Relaxed structures from a DFT study of ZrB2 (P6/mmm); AlB2-type structure, in shear on (11-20) along [0001]

They can include metastable forms, forms that only their symmetry keeps from distorting, and reference structures, such as a clean host or a free molecule. Many lattices were held, and may come from another functional.

The crystal (ZrB2), relaxed in r2SCAN with its shear strain held at 1.4% and its other strains free:
{"group": "C2/m", "cell": {"a": 3.168, "b": 5.487, "c": 3.552, "beta": 90.8}, "sites": [["B", "4h", 0, 0.3333, 0.5], ["Zr", "2a", 0, 0, 0]]}

The crystal (ZrB2), relaxed in r2SCAN with its shear strain held at 3.5% and its other strains free:
{"group": "C2/m", "cell": {"a": 3.172, "b": 5.487, "c": 3.552, "beta": 92.0}, "sites": [["B", "4h", 0, 0.3333, 0.5], ["Zr", "2a", 0, 0, 0]]}

The crystal (ZrB2), relaxed in r2SCAN with its shear strain held at 7% and its other strains free:
{"group": "C2/m", "cell": {"a": 3.187, "b": 5.488, "c": 3.556, "beta": 93.99}, "sites": [["B", "4h", 0, 0.3332, 0.5], ["Zr", "2a", 0, 0, 0]]}

The crystal (ZrB2), relaxed in r2SCAN with its shear strain held at 10.5% and its other strains free:
{"group": "C2/m", "cell": {"a": 3.21, "b": 5.488, "c": 3.562, "beta": 95.95}, "sites": [["B", "4h", 0, 0.3331, 0.5], ["Zr", "2a", 0, 0, 0]]}

The crystal (ZrB2), relaxed in r2SCAN with its shear strain held at 14% and its other strains free:
{"group": "C2/m", "cell": {"a": 3.244, "b": 5.487, "c": 3.569, "beta": 97.86}, "sites": [["B", "4h", 0, 0.3331, 0.5], ["Zr", "2a", 0, 0, 0]]}

The crystal (ZrB2), relaxed in r2SCAN with its shear strain held at 17.5% and its other strains free:
{"group": "C2/m", "cell": {"a": 3.289, "b": 5.486, "c": 3.575, "beta": 99.7}, "sites": [["B", "4h", 0, 0.3332, 0.5], ["Zr", "2a", 0, 0, 0]]}

The crystal (ZrB2), relaxed in r2SCAN with its shear strain held at 21% and its other strains free:
{"group": "C2/m", "cell": {"a": 3.349, "b": 5.481, "c": 3.58, "beta": 101.46}, "sites": [["B", "4h", 0, 0.3334, 0.5], ["Zr", "2a", 0, 0, 0]]}

The crystal (ZrB2), relaxed in r2SCAN with its shear strain held at 24.5% and its other strains free:
{"group": "C2/m", "cell": {"a": 3.423, "b": 5.471, "c": 3.583, "beta": 103.1}, "sites": [["B", "4h", 0, 0.3338, 0.5], ["Zr", "2a", 0, 0, 0]]}

The crystal (ZrB2), relaxed in r2SCAN with its shear strain held at 31.5% and its other strains free:
{"group": "C2/m", "cell": {"a": 3.604, "b": 5.443, "c": 3.587, "beta": 106.07}, "sites": [["B", "4h", 0, 0.3341, 0.5], ["Zr", "2a", 0, 0, 0]]}

The crystal (ZrB2), relaxed in r2SCAN with its shear strain held at 35% and its other strains free:
{"group": "C2/m", "cell": {"a": 3.715, "b": 5.424, "c": 3.582, "beta": 107.36}, "sites": [["B", "4h", 0, 0.3342, 0.5], ["Zr", "2a", 0, 0, 0]]}

The crystal (ZrB2), relaxed in r2SCAN with its shear strain held at 28% and its other strains free:
{"group": "C2/m", "cell": {"a": 3.507, "b": 5.459, "c": 3.586, "beta": 104.65}, "sites": [["B", "4h", 0, 0.3337, 0.5], ["Zr", "2a", 0, 0, 0]]}

The crystal (ZrB2), relaxed in PBEsol with its shear strain held at 1.4% and its other strains free:
{"group": "C2/m", "cell": {"a": 3.156, "b": 5.466, "c": 3.508, "beta": 90.8}, "sites": [["B", "4h", 0, 0.3333, 0.5], ["Zr", "2a", 0, 0, 0]]}

The crystal (ZrB2), relaxed in PBEsol with its shear strain held at 3.5% and its other strains free:
{"group": "C2/m", "cell": {"a": 3.16, "b": 5.466, "c": 3.508, "beta": 92.0}, "sites": [["B", "4h", 0, 0.3333, 0.5], ["Zr", "2a", 0, 0, 0]]}

The crystal (ZrB2), relaxed in PBEsol with its shear strain held at 7% and its other strains free:
{"group": "C2/m", "cell": {"a": 3.175, "b": 5.466, "c": 3.512, "beta": 93.99}, "sites": [["B", "4h", 0, 0.3331, 0.5], ["Zr", "2a", 0, 0, 0]]}

The crystal (ZrB2), relaxed in PBEsol with its shear strain held at 10.5% and its other strains free:
{"group": "C2/m", "cell": {"a": 3.198, "b": 5.466, "c": 3.516, "beta": 95.95}, "sites": [["B", "4h", 0, 0.3329, 0.5], ["Zr", "2a", 0, 0, 0]]}

The crystal (ZrB2), relaxed in PBEsol with its shear strain held at 14% and its other strains free:
{"group": "C2/m", "cell": {"a": 3.232, "b": 5.466, "c": 3.523, "beta": 97.86}, "sites": [["B", "4h", 0, 0.3326, 0.5], ["Zr", "2a", 0, 0, 0]]}

The crystal (ZrB2), relaxed in PBEsol with its shear strain held at 17.5% and its other strains free:
{"group": "C2/m", "cell": {"a": 3.276, "b": 5.466, "c": 3.528, "beta": 99.7}, "sites": [["B", "4h", 0, 0.3324, 0.5], ["Zr", "2a", 0, 0, 0]]}

The crystal (ZrB2), relaxed in PBEsol with its shear strain held at 21% and its other strains free:
{"group": "C2/m", "cell": {"a": 3.336, "b": 5.46, "c": 3.53, "beta": 101.46}, "sites": [["B", "4h", 0, 0.3323, 0.5], ["Zr", "2a", 0, 0, 0]]}

The crystal (ZrB2), relaxed in PBEsol with its shear strain held at 24.5% and its other strains free:
{"group": "C2/m", "cell": {"a": 3.41, "b": 5.45, "c": 3.532, "beta": 103.11}, "sites": [["B", "4h", 0, 0.3325, 0.5], ["Zr", "2a", 0, 0, 0]]}

The crystal (ZrB2), relaxed in PBEsol with its shear strain held at 31.5% and its other strains free:
{"group": "C2/m", "cell": {"a": 3.587, "b": 5.423, "c": 3.532, "beta": 106.09}, "sites": [["B", "4h", 0, 0.3326, 0.5], ["Zr", "2a", 0, 0, 0]]}

The crystal (ZrB2), relaxed in PBEsol with its shear strain held at 35% and its other strains free:
{"group": "C2/m", "cell": {"a": 3.695, "b": 5.404, "c": 3.527, "beta": 107.39}, "sites": [["B", "4h", 0, 0.3327, 0.5], ["Zr", "2a", 0, 0, 0]]}

The crystal (ZrB2), relaxed in PBEsol with its shear strain held at 28% and its other strains free:
{"group": "C2/m", "cell": {"a": 3.493, "b": 5.438, "c": 3.532, "beta": 104.65}, "sites": [["B", "4h", 0, 0.3324, 0.5], ["Zr", "2a", 0, 0, 0]]}

The crystal (ZrB2), relaxed in PBEsol with its shear strain held at 29.68% and its other strains free:
{"group": "C2/m", "cell": {"a": 3.537, "b": 5.431, "c": 3.532, "beta": 105.36}, "sites": [["B", "4h", 0, 0.3325, 0.5], ["Zr", "2a", 0, 0, 0]]}

The crystal (ZrB2), relaxed in RPBE with its shear strain held at 1.4% and its other strains free:
{"group": "C2/m", "cell": {"a": 3.188, "b": 5.52, "c": 3.561, "beta": 90.8}, "sites": [["B", "4h", 0, 0.3333, 0.5], ["Zr", "2a", 0, 0, 0]]}

The crystal (ZrB2), relaxed in RPBE with its shear strain held at 3.5% and its other strains free:
{"group": "C2/m", "cell": {"a": 3.192, "b": 5.52, "c": 3.561, "beta": 92.0}, "sites": [["B", "4h", 0, 0.3333, 0.5], ["Zr", "2a", 0, 0, 0]]}

The crystal (ZrB2), relaxed in RPBE with its shear strain held at 7% and its other strains free:
{"group": "C2/m", "cell": {"a": 3.207, "b": 5.521, "c": 3.566, "beta": 93.99}, "sites": [["B", "4h", 0, 0.3332, 0.5], ["Zr", "2a", 0, 0, 0]]}

The crystal (ZrB2), relaxed in RPBE with its shear strain held at 10.5% and its other strains free:
{"group": "C2/m", "cell": {"a": 3.23, "b": 5.52, "c": 3.571, "beta": 95.95}, "sites": [["B", "4h", 0, 0.333, 0.5], ["Zr", "2a", 0, 0, 0]]}

The crystal (ZrB2), relaxed in RPBE with its shear strain held at 14% and its other strains free:
{"group": "C2/m", "cell": {"a": 3.264, "b": 5.52, "c": 3.579, "beta": 97.86}, "sites": [["B", "4h", 0, 0.3329, 0.5], ["Zr", "2a", 0, 0, 0]]}

The crystal (ZrB2), relaxed in RPBE with its shear strain held at 17.5% and its other strains free:
{"group": "C2/m", "cell": {"a": 3.308, "b": 5.519, "c": 3.587, "beta": 99.71}, "sites": [["B", "4h", 0, 0.3328, 0.5], ["Zr", "2a", 0, 0, 0]]}

The crystal (ZrB2), relaxed in RPBE with its shear strain held at 21% and its other strains free:
{"group": "C2/m", "cell": {"a": 3.369, "b": 5.511, "c": 3.592, "beta": 101.46}, "sites": [["B", "4h", 0, 0.3328, 0.5], ["Zr", "2a", 0, 0, 0]]}

The crystal (ZrB2), relaxed in RPBE with its shear strain held at 24.5% and its other strains free:
{"group": "C2/m", "cell": {"a": 3.445, "b": 5.499, "c": 3.593, "beta": 103.1}, "sites": [["B", "4h", 0, 0.3331, 0.5], ["Zr", "2a", 0, 0, 0]]}

The crystal (ZrB2), relaxed in RPBE with its shear strain held at 31.5% and its other strains free:
{"group": "C2/m", "cell": {"a": 3.623, "b": 5.47, "c": 3.601, "beta": 106.09}, "sites": [["B", "4h", 0, 0.3335, 0.5], ["Zr", "2a", 0, 0, 0]]}

The crystal (ZrB2), relaxed in RPBE with its shear strain held at 35% and its other strains free:
{"group": "C2/m", "cell": {"a": 3.735, "b": 5.451, "c": 3.597, "beta": 107.38}, "sites": [["B", "4g", 0, 0.3338, 0], ["Zr", "2c", 0, 0, 0.5]]}

The crystal (ZrB2), relaxed in RPBE with its shear strain held at 28% and its other strains free:
{"group": "C2/m", "cell": {"a": 3.527, "b": 5.487, "c": 3.598, "beta": 104.65}, "sites": [["B", "4h", 0, 0.3332, 0.5], ["Zr", "2a", 0, 0, 0]]}
